Relaxed structures from a DFT study of Fe on W's site beside an adatom of H in free-standing monolayer 2H-WSe2

They can include metastable forms and reference structures, such as a clean host or a free molecule. Learned potentials proposed many of the starting structures, and made any amorphous part.

A slab (FeHSe72W35, net moment 3 μB), relaxed in r2SCAN+rVV10:
109
Lattice="19.7951 0 0 -9.8975 17.143 0 0 0 19" pbc="T T F"
Se 0 1.906 7.844
Se 6.594 1.902 7.832
Se 9.885 1.908 7.833
Se 13.166 1.914 7.834
Se 16.42 1.949 7.794
Se -1.663 4.756 7.832
Se 1.644 4.772 7.827
Se 4.94 4.756 7.834
Se 8.237 4.765 7.835
Se 11.531 4.772 7.832
Se 14.823 4.784 7.834
Se -3.299 7.616 7.832
Se -0.002 7.613 7.836
Se 3.298 7.619 7.834
Se 6.594 7.622 7.833
Se 9.889 7.627 7.835
Se 13.188 7.628 7.833
Se -4.934 10.463 7.833
Se -1.638 10.468 7.833
Se 1.655 10.473 7.833
Se 4.948 10.477 7.834
Se 8.249 10.487 7.835
Se 11.547 10.482 7.833
Se -6.553 13.299 7.826
Se -3.272 13.318 7.831
Se 0.013 13.328 7.833
Se 3.303 13.338 7.836
Se 6.587 13.333 7.828
Se -8.149 16.134 7.814
Se -4.897 16.168 7.825
Se -1.63 16.185 7.832
Se 1.652 16.193 7.832
Se 4.947 16.205 7.832
Se 8.245 16.19 7.843
Se 3.28 1.883 7.851
Se 9.906 13.361 7.852
W 9.904 0.002 9.499
W 13.187 0.007 9.5
W 16.463 0.058 9.5
H 18.041 1.013 9.5
W 4.943 2.849 9.498
W 1.627 2.887 9.499
W 8.237 2.858 9.499
W 11.526 2.868 9.5
W 14.804 2.882 9.5
W 18.079 2.857 9.5
W -0.007 5.707 9.499
W 3.294 5.715 9.499
W 6.588 5.717 9.499
W 9.886 5.721 9.499
W 13.177 5.728 9.5
W 16.485 5.719 9.5
W -1.65 8.566 9.5
W 1.65 8.57 9.499
W 4.947 8.572 9.499
W 8.241 8.579 9.499
W 11.541 8.581 9.499
W 14.848 8.565 9.5
W -6.581 11.41 9.499
W -3.284 11.417 9.499
W 0.009 11.424 9.499
W 3.301 11.43 9.5
W 6.595 11.433 9.499
W 9.902 11.438 9.499
W -8.173 14.262 9.498
W -4.914 14.266 9.499
W -1.632 14.278 9.499
W 1.654 14.289 9.5
W 4.952 14.296 9.5
W 8.21 14.291 9.499
Fe -9.736 17.049 9.498
W -6.54 17.09 9.498
W -3.274 17.138 9.498
Se 3.28 1.883 11.146
Se 9.907 13.361 11.146
Se 0 1.907 11.155
Se 6.593 1.902 11.165
Se 9.885 1.908 11.166
Se 13.166 1.914 11.166
Se 16.42 1.949 11.206
Se -1.663 4.756 11.167
Se 1.644 4.772 11.171
Se 4.94 4.755 11.163
Se 8.237 4.765 11.163
Se 11.53 4.772 11.167
Se 14.823 4.784 11.166
Se -3.299 7.616 11.168
Se -0.002 7.613 11.163
Se 3.298 7.619 11.164
Se 6.594 7.622 11.165
Se 9.889 7.627 11.163
Se 13.188 7.628 11.166
Se -4.934 10.463 11.166
Se -1.638 10.468 11.166
Se 1.655 10.473 11.166
Se 4.948 10.477 11.165
Se 8.249 10.487 11.164
Se 11.547 10.483 11.166
Se -6.553 13.3 11.172
Se -3.273 13.318 11.167
Se 0.013 13.328 11.166
Se 3.303 13.338 11.163
Se 6.587 13.333 11.171
Se -8.149 16.134 11.183
Se -4.897 16.169 11.171
Se -1.631 16.185 11.166
Se 1.652 16.192 11.168
Se 4.947 16.205 11.168
Se 8.247 16.19 11.155

A slab (FeHSe72W35, net moment 3 μB), relaxed in HSE06:
109
Lattice="19.7233 0 0 -9.8616 17.0809 0 0 0 19" pbc="T T F"
Se -0.002 1.912 7.848
Se 6.57 1.895 7.836
Se 9.849 1.901 7.836
Se 13.118 1.906 7.837
Se 16.36 1.941 7.801
Se -1.658 4.744 7.833
Se 4.922 4.739 7.838
Se 8.207 4.748 7.838
Se 1.638 4.762 7.828
Se 11.489 4.754 7.835
Se 14.769 4.767 7.837
Se -3.288 7.59 7.834
Se -0.003 7.588 7.838
Se 3.286 7.593 7.837
Se 6.57 7.594 7.836
Se 9.853 7.599 7.838
Se 13.139 7.6 7.836
Se -4.916 10.424 7.835
Se -1.633 10.43 7.835
Se 1.648 10.436 7.835
Se 4.929 10.438 7.837
Se 8.218 10.448 7.838
Se 11.505 10.444 7.836
Se -6.525 13.247 7.826
Se -3.26 13.269 7.834
Se 0.013 13.279 7.835
Se 3.289 13.289 7.839
Se 6.557 13.28 7.829
Se -8.112 16.07 7.82
Se -4.874 16.107 7.826
Se -1.624 16.126 7.835
Se 1.645 16.133 7.834
Se 4.924 16.144 7.834
Se 8.205 16.126 7.849
Se 3.267 1.877 7.858
Se 9.869 13.312 7.859
W 9.868 0.002 9.499
W 13.138 0.005 9.499
W 16.393 0.054 9.5
H 17.969 1.012 9.5
W 4.926 2.84 9.499
W 8.208 2.847 9.499
W 1.623 2.891 9.499
W 11.483 2.857 9.499
W 14.749 2.872 9.5
W 18.011 2.858 9.5
W -0.007 5.689 9.499
W 3.281 5.697 9.499
W 6.564 5.696 9.499
W 9.85 5.7 9.499
W 13.129 5.707 9.499
W 16.426 5.701 9.499
W -1.645 8.536 9.498
W 1.643 8.54 9.499
W 4.929 8.541 9.499
W 8.21 8.547 9.499
W 11.5 8.549 9.499
W 14.794 8.533 9.498
W -6.556 11.368 9.499
W -3.272 11.375 9.498
W 0.008 11.382 9.498
W 3.287 11.388 9.499
W 6.569 11.39 9.5
W 9.865 11.394 9.499
W -8.134 14.196 9.499
W -4.895 14.213 9.498
W -1.625 14.226 9.498
W 1.647 14.237 9.499
W 4.931 14.242 9.5
W 8.169 14.229 9.5
Fe -9.717 16.998 9.5
W -6.5 17.027 9.499
W -3.261 17.074 9.498
Se 3.268 1.877 11.14
Se 9.87 13.312 11.141
Se -0.002 1.912 11.152
Se 6.57 1.895 11.161
Se 9.849 1.901 11.162
Se 13.117 1.906 11.162
Se 16.36 1.942 11.199
Se -1.658 4.745 11.165
Se 4.923 4.739 11.16
Se 8.207 4.748 11.159
Se 1.639 4.762 11.17
Se 11.488 4.754 11.162
Se 14.769 4.767 11.162
Se -3.288 7.59 11.163
Se -0.003 7.588 11.159
Se 3.286 7.593 11.161
Se 6.57 7.594 11.162
Se 9.853 7.599 11.159
Se 13.14 7.6 11.162
Se -4.916 10.424 11.162
Se -1.633 10.43 11.162
Se 1.648 10.435 11.162
Se 4.928 10.438 11.161
Se 8.218 10.447 11.16
Se 11.505 10.443 11.162
Se -6.524 13.247 11.172
Se -3.259 13.269 11.163
Se 0.012 13.279 11.162
Se 3.288 13.289 11.16
Se 6.556 13.28 11.171
Se -8.111 16.07 11.179
Se -4.873 16.107 11.172
Se -1.624 16.126 11.162
Se 1.644 16.133 11.164
Se 4.923 16.144 11.166
Se 8.205 16.126 11.152

A slab (FeHSe72W35, charge +1, net moment 2 μB), relaxed in HSE06:
109
Lattice="19.7233 0 0 -9.8616 17.0809 0 0 0 19" pbc="T T F"
Se -0.007 1.945 7.218
Se 3.304 1.901 7.194
Se 6.594 1.901 7.206
Se 9.869 1.9 7.228
Se 11.503 4.746 7.236
Se 14.781 4.74 7.246
Se -1.657 4.762 7.215
Se 1.648 4.784 7.189
Se 4.939 4.758 7.208
Se 8.223 4.752 7.223
Se -3.295 7.59 7.231
Se -0.003 7.599 7.224
Se 3.291 7.603 7.223
Se 6.578 7.601 7.228
Se 9.858 7.598 7.235
Se 13.142 7.593 7.233
Se -4.931 10.43 7.228
Se -1.639 10.433 7.226
Se 1.648 10.442 7.233
Se 4.931 10.444 7.246
Se 11.494 10.443 7.24
Se -6.553 13.263 7.212
Se -3.267 13.269 7.218
Se 0.012 13.28 7.232
Se -8.114 16.094 7.172
Se -4.858 16.107 7.178
Se -1.619 16.126 7.219
Se 1.647 16.129 7.246
Se 13.141 1.893 7.26
Se 16.407 1.868 7.286
Se 8.212 10.448 7.256
Se 3.296 13.29 7.269
Se 6.566 13.296 7.287
Se 9.821 13.306 7.278
Se 4.923 16.127 7.287
Se 8.302 16.209 7.567
Fe 0.392 0.147 8.751
W 1.648 2.899 8.844
W -6.486 17.043 8.835
W 9.86 0.003 8.895
W 8.219 2.849 8.882
W 4.943 2.851 8.859
W 11.493 2.852 8.905
W 14.772 2.856 8.928
W 18.03 2.895 8.897
W 0.003 5.694 8.879
W 3.289 5.695 8.874
W 6.574 5.697 8.882
W 9.859 5.698 8.894
W 13.14 5.701 8.901
W 16.432 5.697 8.898
W -1.647 8.539 8.889
W 1.644 8.54 8.888
W 4.931 8.536 8.895
W 8.215 8.54 8.903
W 11.503 8.544 8.899
W 14.788 8.539 8.895
W -6.571 11.383 8.893
W -3.283 11.379 8.887
W 0 11.382 8.894
W 3.281 11.378 8.912
W 6.562 11.379 8.928
W 9.862 11.388 8.919
W -8.182 14.199 8.883
W -4.908 14.232 8.872
W -1.635 14.229 8.886
W 1.634 14.233 8.912
W -3.268 17.079 8.87
W 3.261 17.076 8.932
W 16.312 0.016 9.021
W 4.921 14.233 8.957
W 8.17 14.166 9.005
Se -0.001 1.85 10.44
Se 3.289 1.886 10.491
Se 6.571 1.9 10.533
Se 1.648 4.747 10.543
Se 4.93 4.737 10.535
Se 8.211 4.745 10.548
Se 0 7.588 10.546
Se 3.284 7.581 10.548
Se -3.279 13.279 10.544
Se -4.894 16.124 10.541
Se -1.645 16.13 10.548
Se -8.185 16.153 10.461
Se 9.845 1.902 10.559
Se 13.117 1.91 10.584
Se 16.414 1.953 10.61
Se -1.635 4.77 10.566
Se 11.494 4.754 10.563
Se 14.78 4.769 10.571
Se -3.289 7.596 10.557
Se 6.571 7.581 10.558
Se 9.86 7.59 10.561
Se 13.145 7.597 10.562
Se -4.926 10.437 10.555
Se -1.645 10.432 10.554
Se 1.632 10.425 10.563
Se 4.914 10.412 10.575
Se 8.219 10.423 10.578
Se 11.516 10.434 10.566
Se 6.523 13.223 10.637
Se -6.54 13.284 10.552
Se -0.012 13.276 10.562
Se 3.255 13.266 10.586
Se 9.899 13.278 10.592
Se 1.606 16.128 10.578
Se 4.828 16.118 10.65
Se 8.119 16.096 10.722
H 7.277 15.587 11.828

A slab (FeHSe72W35, net moment 3 μB), relaxed in HSE06:
109
Lattice="19.7233 0 0 -9.8616 17.0809 0 0 0 19" pbc="T T F"
Se 6.578 1.895 7.249
Se -0.001 2.054 7.188
Se 4.933 4.749 7.247
Se 1.656 4.823 7.227
Se -8.165 16.072 7.237
Se -4.888 16.108 7.234
Se 3.268 1.884 7.255
Se 9.869 1.896 7.267
Se 13.156 1.893 7.29
Se 16.44 1.87 7.311
Se 8.222 4.742 7.264
Se 11.509 4.739 7.275
Se 14.791 4.738 7.279
Se -1.659 4.793 7.257
Se -3.293 7.606 7.269
Se -0.002 7.624 7.257
Se 3.295 7.618 7.257
Se 6.578 7.592 7.266
Se 9.863 7.585 7.273
Se 13.149 7.586 7.276
Se -4.93 10.434 7.27
Se -1.641 10.448 7.267
Se 4.937 10.446 7.274
Se 8.216 10.429 7.29
Se 11.504 10.426 7.286
Se 1.65 10.455 7.268
Se -6.573 13.261 7.274
Se -3.279 13.276 7.265
Se 0.011 13.289 7.269
Se 3.304 13.293 7.294
Se 6.591 13.291 7.312
Se 9.841 13.255 7.301
Se -1.628 16.128 7.263
Se 1.654 16.132 7.281
Se 4.937 16.125 7.304
Se 8.301 16.17 7.508
Fe 0.215 0.19 8.813
W 9.864 0.002 8.932
W 4.927 2.846 8.9
W 8.215 2.841 8.921
W 11.503 2.843 8.939
W -1.655 2.917 8.929
W 1.623 2.941 8.881
W -3.294 5.715 8.934
W 0.006 5.729 8.914
W 3.296 5.717 8.911
W 6.57 5.688 8.92
W 9.861 5.687 8.932
W 13.151 5.69 8.939
W -4.931 8.544 8.936
W 4.935 8.544 8.929
W 8.218 8.524 8.939
W 11.506 8.525 8.94
W -1.644 8.554 8.928
W 1.647 8.556 8.923
W -6.561 11.372 8.94
W -3.285 11.384 8.931
W 0.003 11.394 8.931
W 3.291 11.385 8.941
W -4.917 14.233 8.923
W -1.637 14.231 8.927
W 1.644 14.234 8.943
W 11.491 14.165 8.944
W -6.533 17.015 8.893
W -3.28 17.078 8.914
W 14.794 2.85 8.953
W 6.565 11.373 8.954
W 9.864 11.363 8.959
W 8.228 14.135 9.025
W 4.934 14.234 8.974
W 3.283 17.079 8.956
W 6.514 17.066 9.007
Se 3.252 1.883 10.522
Se 0.01 1.978 10.546
Se -8.204 16.124 10.545
Se 6.559 1.897 10.573
Se 9.851 1.898 10.594
Se 13.141 1.905 10.611
Se 16.455 1.926 10.614
Se 4.923 4.734 10.572
Se 8.21 4.736 10.584
Se 11.501 4.743 10.598
Se -1.639 4.797 10.593
Se 1.655 4.79 10.578
Se 14.794 4.756 10.605
Se -3.285 7.607 10.597
Se 0.004 7.612 10.586
Se 3.29 7.6 10.584
Se 6.569 7.575 10.591
Se 9.861 7.576 10.6
Se 13.153 7.586 10.6
Se -4.922 10.436 10.602
Se -1.64 10.445 10.593
Se 1.641 10.441 10.596
Se 4.922 10.421 10.606
Se 8.213 10.408 10.611
Se 11.52 10.413 10.607
Se 6.547 13.229 10.649
Se -6.556 13.274 10.597
Se -3.282 13.284 10.588
Se -0.004 13.286 10.598
Se 3.275 13.275 10.612
Se -4.911 16.126 10.586
Se -1.646 16.132 10.585
Se 1.627 16.131 10.605
Se 9.901 13.226 10.652
Se 4.878 16.122 10.652
Se 8.179 16.071 10.719
H 7.299 15.584 11.812

A slab (FeHSe72W35, charge +2, net moment 1 μB), relaxed in rev-vdW-DF2:
109
Lattice="19.8263 0 0 -9.9132 17.1701 0 0 0 19" pbc="T T F"
Se 0.026 1.894 7.216
Se 3.331 1.923 7.181
Se 6.628 1.915 7.196
Se 9.925 1.912 7.213
Se 13.226 1.905 7.24
Se -1.651 4.753 7.217
Se 1.66 4.792 7.186
Se 4.972 4.783 7.196
Se 8.272 4.776 7.209
Se 11.571 4.77 7.22
Se 14.871 4.755 7.227
Se -3.308 7.623 7.216
Se -0.001 7.633 7.206
Se 3.311 7.638 7.208
Se 6.618 7.639 7.212
Se 9.917 7.636 7.22
Se 13.215 7.63 7.22
Se -4.965 10.493 7.215
Se -1.655 10.492 7.212
Se 1.656 10.497 7.217
Se 4.962 10.498 7.227
Se 8.263 10.501 7.24
Se 11.554 10.501 7.226
Se -6.622 13.363 7.217
Se -3.304 13.353 7.206
Se 0.005 13.356 7.217
Se 3.314 13.36 7.245
Se -8.26 16.246 7.217
Se -4.933 16.212 7.185
Se -1.643 16.218 7.208
Se 1.66 16.218 7.228
Se 16.522 1.859 7.265
Se 6.61 13.368 7.272
Se 9.871 13.379 7.264
Se 4.969 16.211 7.272
Se 8.339 16.261 7.482
Fe 0.177 0.103 8.779
W 3.336 0.009 8.863
W 6.611 0.01 8.883
W 9.912 0.007 8.9
W 13.208 0.001 8.927
W -1.642 2.846 8.91
W 1.676 2.884 8.863
W 4.972 2.871 8.874
W 8.269 2.865 8.89
W 11.565 2.865 8.908
W 14.878 2.859 8.929
W 0.009 5.72 8.887
W 3.314 5.721 8.883
W 6.616 5.728 8.89
W 9.918 5.726 8.9
W 13.221 5.722 8.906
W 16.522 5.713 8.901
W -1.653 8.58 8.893
W 1.652 8.582 8.892
W 4.962 8.58 8.899
W 8.264 8.583 8.908
W 11.566 8.588 8.905
W 14.868 8.584 8.899
W -3.309 11.449 8.893
W -0.003 11.445 8.897
W 3.303 11.441 8.913
W 6.605 11.438 8.926
W 9.915 11.455 8.928
W 13.209 11.452 8.901
W -8.27 14.325 8.91
W -4.955 14.318 8.887
W -1.655 14.31 8.892
W 1.646 14.31 8.913
W 16.466 0.001 9.014
W 4.95 14.305 8.955
W 8.234 14.259 9.013
Se 0.031 1.826 10.478
Se -8.316 16.283 10.477
Se 3.319 1.916 10.55
Se 6.613 1.914 10.568
Se 9.907 1.913 10.585
Se 13.206 1.918 10.604
Se 16.528 1.935 10.637
Se -1.633 4.768 10.579
Se 1.661 4.769 10.569
Se 4.964 4.77 10.568
Se 8.263 4.771 10.577
Se 11.564 4.775 10.589
Se 14.872 4.781 10.596
Se -3.301 7.629 10.58
Se 0.001 7.627 10.574
Se 3.304 7.622 10.573
Se 6.61 7.624 10.585
Se 9.918 7.628 10.589
Se 13.22 7.633 10.586
Se -4.957 10.497 10.58
Se -1.658 10.49 10.576
Se 1.642 10.482 10.583
Se 4.945 10.47 10.597
Se 8.264 10.477 10.603
Se 11.576 10.489 10.596
Se 3.276 13.338 10.609
Se 9.94 13.346 10.637
Se -6.6 13.372 10.579
Se -3.308 13.357 10.574
Se -0.014 13.351 10.584
Se -4.952 16.224 10.569
Se -1.661 16.22 10.573
Se 1.626 16.218 10.597
Se 6.563 13.298 10.651
Se 4.885 16.205 10.651
Se 8.173 16.165 10.803
H 7.203 15.604 11.819

A slab (FeHSe72W35, charge +1), relaxed in rev-vdW-DF2:
109
Lattice="19.8263 0 0 -9.9132 17.1701 0 0 0 19" pbc="T T F"
Se 0.009 1.893 7.217
Se 3.324 1.919 7.181
Se 6.625 1.912 7.206
Se 9.926 1.911 7.226
Se -1.654 4.757 7.225
Se 1.656 4.788 7.191
Se 4.968 4.781 7.206
Se 8.272 4.776 7.222
Se 11.573 4.769 7.235
Se 14.873 4.756 7.243
Se -3.307 7.625 7.23
Se -0.001 7.635 7.217
Se 3.311 7.639 7.218
Se 6.618 7.641 7.226
Se 9.917 7.637 7.235
Se 13.217 7.631 7.235
Se -4.963 10.493 7.23
Se -1.652 10.493 7.224
Se 1.659 10.499 7.229
Se 4.965 10.503 7.24
Se 11.555 10.502 7.244
Se -6.62 13.359 7.225
Se -3.301 13.352 7.218
Se 0.009 13.358 7.228
Se -8.27 16.231 7.217
Se -4.939 16.21 7.191
Se -1.642 16.218 7.218
Se 1.666 16.219 7.24
Se 13.23 1.906 7.252
Se 16.521 1.861 7.281
Se 8.266 10.504 7.252
Se 3.321 13.364 7.255
Se 6.623 13.379 7.288
Se 9.873 13.377 7.28
Se 4.985 16.216 7.288
Se 8.354 16.27 7.462
Fe 0.174 0.101 8.744
W 3.321 0.003 8.859
W 6.606 0.005 8.889
W 9.913 0.005 8.909
W 13.214 0.004 8.938
W -1.648 2.854 8.918
W 1.663 2.874 8.859
W 4.965 2.867 8.879
W 8.266 2.864 8.9
W 11.567 2.863 8.92
W 14.877 2.86 8.943
W -3.3 5.716 8.915
W 0.008 5.72 8.893
W 3.308 5.719 8.89
W 6.613 5.726 8.9
W 9.917 5.726 8.913
W 13.222 5.723 8.92
W -4.956 8.585 8.914
W -1.651 8.583 8.905
W 1.654 8.583 8.902
W 4.961 8.583 8.909
W 8.264 8.586 8.92
W 11.567 8.588 8.92
W -3.306 11.449 8.905
W 0.001 11.447 8.908
W 3.306 11.445 8.923
W 6.61 11.441 8.938
W -6.613 11.454 8.915
W 9.915 11.454 8.943
W -8.265 14.315 8.917
W -4.955 14.318 8.893
W -1.653 14.311 8.902
W 1.651 14.31 8.923
W 4.955 14.308 8.965
W 8.245 14.291 9.026
W 6.586 17.165 9.026
Se 0.017 1.794 10.459
Se 3.305 1.908 10.547
Se -8.352 16.289 10.458
Se 6.605 1.911 10.572
Se 9.905 1.911 10.593
Se 13.208 1.917 10.617
Se 16.535 1.936 10.646
Se -1.631 4.771 10.589
Se 1.655 4.755 10.57
Se 4.957 4.765 10.573
Se 8.259 4.769 10.586
Se 11.564 4.773 10.6
Se 14.874 4.781 10.608
Se -3.298 7.631 10.592
Se 0.004 7.625 10.581
Se 3.303 7.619 10.581
Se 6.608 7.623 10.593
Se 9.916 7.628 10.6
Se 13.222 7.634 10.6
Se -4.954 10.498 10.592
Se -1.654 10.492 10.587
Se 1.646 10.484 10.592
Se 4.948 10.474 10.605
Se 8.264 10.48 10.617
Se 11.578 10.491 10.608
Se 3.283 13.342 10.619
Se -6.596 13.372 10.589
Se -3.307 13.361 10.581
Se -0.011 13.354 10.592
Se 9.944 13.351 10.646
Se -4.968 16.226 10.57
Se -1.663 16.221 10.581
Se 1.632 16.218 10.605
Se 6.576 13.306 10.653
Se 4.899 16.212 10.653
Se 8.184 16.171 10.852
H 7.167 15.585 11.819

A slab (FeHSe72W35, net moment 3 μB), relaxed in r2SCAN+rVV10:
109
Lattice="19.7951 0 0 -9.8975 17.143 0 0 0 19" pbc="T T F"
Se 6.602 1.901 7.249
Se 0.003 2.043 7.184
Se 1.661 4.829 7.229
Se 4.951 4.765 7.246
Se -8.21 16.144 7.242
Se -4.917 16.171 7.238
Se 3.283 1.893 7.251
Se 9.905 1.902 7.266
Se 13.207 1.899 7.289
Se 16.504 1.872 7.311
Se -1.662 4.795 7.263
Se 8.252 4.758 7.262
Se 11.551 4.755 7.273
Se 14.847 4.751 7.278
Se -3.304 7.628 7.267
Se -0.002 7.645 7.255
Se 3.306 7.642 7.255
Se 6.602 7.619 7.264
Se 9.899 7.613 7.271
Se 13.197 7.613 7.274
Se -4.95 10.472 7.268
Se -1.648 10.484 7.265
Se 1.655 10.49 7.266
Se 4.954 10.483 7.273
Se 8.246 10.469 7.288
Se 11.544 10.467 7.283
Se -6.601 13.315 7.273
Se -3.294 13.326 7.264
Se 0.01 13.337 7.267
Se 3.315 13.34 7.292
Se 6.613 13.34 7.311
Se 9.875 13.312 7.302
Se -1.637 16.186 7.262
Se 1.661 16.19 7.279
Se 4.963 16.184 7.309
Se 8.349 16.234 7.523
Fe 0.189 0.207 8.816
W 9.899 0.001 8.934
W -1.651 2.904 8.937
W 1.629 2.934 8.885
W 4.945 2.857 8.904
W 8.246 2.851 8.924
W 11.546 2.853 8.941
W -3.306 5.73 8.937
W 0.008 5.744 8.917
W 3.309 5.733 8.913
W 6.595 5.708 8.922
W 9.898 5.708 8.933
W 13.199 5.709 8.94
W -4.948 8.573 8.937
W -1.65 8.581 8.929
W 1.651 8.583 8.925
W 4.952 8.573 8.93
W 8.247 8.557 8.94
W 11.548 8.558 8.941
W -6.589 11.417 8.941
W -3.298 11.426 8.932
W 0.002 11.434 8.933
W 3.302 11.425 8.943
W 11.532 14.227 8.948
W -4.94 14.285 8.926
W -1.645 14.283 8.929
W 1.649 14.285 8.945
W -6.573 17.089 8.898
W -3.294 17.14 8.917
W 14.852 2.857 8.958
W 6.59 11.415 8.956
W 9.898 11.409 8.961
W 8.25 14.193 9.031
W 4.952 14.282 8.978
W 3.296 17.14 8.959
W 6.55 17.132 9.015
Se 3.268 1.892 10.535
Se -8.251 16.19 10.548
Se 6.584 1.904 10.58
Se 9.887 1.904 10.599
Se 13.19 1.911 10.617
Se 16.516 1.929 10.628
Se 0.014 1.967 10.551
Se -1.643 4.804 10.595
Se 1.661 4.798 10.582
Se 4.943 4.751 10.579
Se 8.241 4.754 10.59
Se 11.544 4.759 10.603
Se 14.848 4.77 10.611
Se -3.296 7.631 10.602
Se 0.003 7.635 10.592
Se 3.3 7.624 10.589
Se 6.593 7.603 10.596
Se 9.897 7.605 10.604
Se 13.2 7.613 10.604
Se 8.244 10.447 10.617
Se -4.942 10.474 10.606
Se -1.648 10.481 10.597
Se 1.646 10.476 10.6
Se 4.939 10.457 10.611
Se 11.56 10.454 10.611
Se -6.583 13.326 10.603
Se -3.296 13.333 10.594
Se -0.005 13.333 10.603
Se 3.285 13.322 10.618
Se -4.938 16.188 10.589
Se -1.654 16.19 10.591
Se 1.633 16.189 10.61
Se 6.568 13.276 10.658
Se 9.934 13.281 10.657
Se 8.213 16.132 10.743
Se 4.899 16.181 10.656
H 7.307 15.64 11.816

A slab (FeHSe72W35, net moment 1 μB), relaxed in rev-vdW-DF2:
109
Lattice="19.8263 0 0 -9.9132 17.1701 0 0 0 19" pbc="T T F"
Se 3.311 1.916 7.192
Se 6.62 1.906 7.215
Se 9.93 1.904 7.24
Se 0.017 1.984 7.173
Se -1.656 4.783 7.234
Se 1.663 4.828 7.187
Se 4.967 4.783 7.21
Se 8.274 4.769 7.233
Se -3.308 7.634 7.244
Se 6.617 7.637 7.239
Se -0.002 7.657 7.225
Se 3.312 7.655 7.227
Se -4.966 10.494 7.247
Se -1.654 10.503 7.24
Se 1.659 10.511 7.244
Se -6.631 13.355 7.237
Se -3.309 13.355 7.237
Se 0.01 13.362 7.245
Se -4.957 16.208 7.203
Se -1.646 16.216 7.234
Se 13.241 1.897 7.272
Se 16.536 1.851 7.293
Se 14.879 4.75 7.257
Se 11.578 4.76 7.251
Se 9.919 7.627 7.25
Se 13.221 7.623 7.252
Se 4.964 10.505 7.255
Se 8.259 10.488 7.27
Se 11.558 10.487 7.264
Se 9.87 13.334 7.29
Se 3.328 13.366 7.279
Se 6.628 13.37 7.304
Se -8.309 16.224 7.255
Se 1.673 16.215 7.26
Se 5.001 16.209 7.31
Se 8.416 16.267 7.541
Fe 0.219 0.276 8.748
W 6.596 0 8.898
W 9.914 0.001 8.924
W -1.628 2.873 8.913
W 1.651 2.923 8.854
W 4.959 2.87 8.881
W 8.265 2.857 8.909
W 11.573 2.855 8.935
W -3.301 5.727 8.927
W 0.015 5.745 8.896
W 3.312 5.737 8.893
W 6.611 5.72 8.907
W 9.919 5.716 8.925
W 13.228 5.714 8.935
W -4.955 8.585 8.929
W -1.652 8.593 8.918
W 1.654 8.595 8.913
W 4.96 8.585 8.921
W 8.262 8.571 8.935
W 11.571 8.573 8.936
W -3.309 11.45 8.921
W 3.306 11.445 8.941
W -6.61 11.453 8.933
W -0.001 11.453 8.924
W -4.969 14.319 8.908
W -1.655 14.311 8.916
W 1.652 14.309 8.942
W 11.533 14.252 8.937
W -6.609 17.164 8.87
W 14.891 2.856 8.956
W 6.603 11.434 8.957
W 9.911 11.425 8.962
W 4.967 14.301 8.989
W 3.31 17.165 8.958
W 6.602 17.155 9.038
W 8.259 14.224 9.052
Se 0.04 1.868 10.486
Se 3.289 1.914 10.538
Se -8.386 16.282 10.459
Se 6.594 1.909 10.575
Se 9.905 1.906 10.604
Se 13.221 1.913 10.629
Se 16.563 1.932 10.648
Se -1.624 4.784 10.589
Se 1.661 4.785 10.576
Se 4.953 4.763 10.576
Se 8.256 4.76 10.593
Se 11.568 4.765 10.612
Se 14.884 4.775 10.621
Se -3.295 7.636 10.606
Se 0.005 7.638 10.592
Se 3.303 7.628 10.591
Se 6.603 7.613 10.603
Se 9.917 7.615 10.614
Se 13.227 7.624 10.614
Se -4.955 10.498 10.609
Se -1.656 10.499 10.602
Se 1.644 10.489 10.608
Se 4.945 10.469 10.623
Se 8.257 10.459 10.634
Se 11.582 10.472 10.623
Se 3.286 13.342 10.636
Se -6.604 13.37 10.612
Se -3.316 13.365 10.592
Se -0.014 13.357 10.609
Se -4.988 16.23 10.58
Se -1.671 16.222 10.591
Se 1.634 16.217 10.621
Se 6.576 13.287 10.687
Se 9.949 13.301 10.679
Se 4.918 16.21 10.673
Se 8.229 16.154 10.832
H 7.225 15.594 11.827
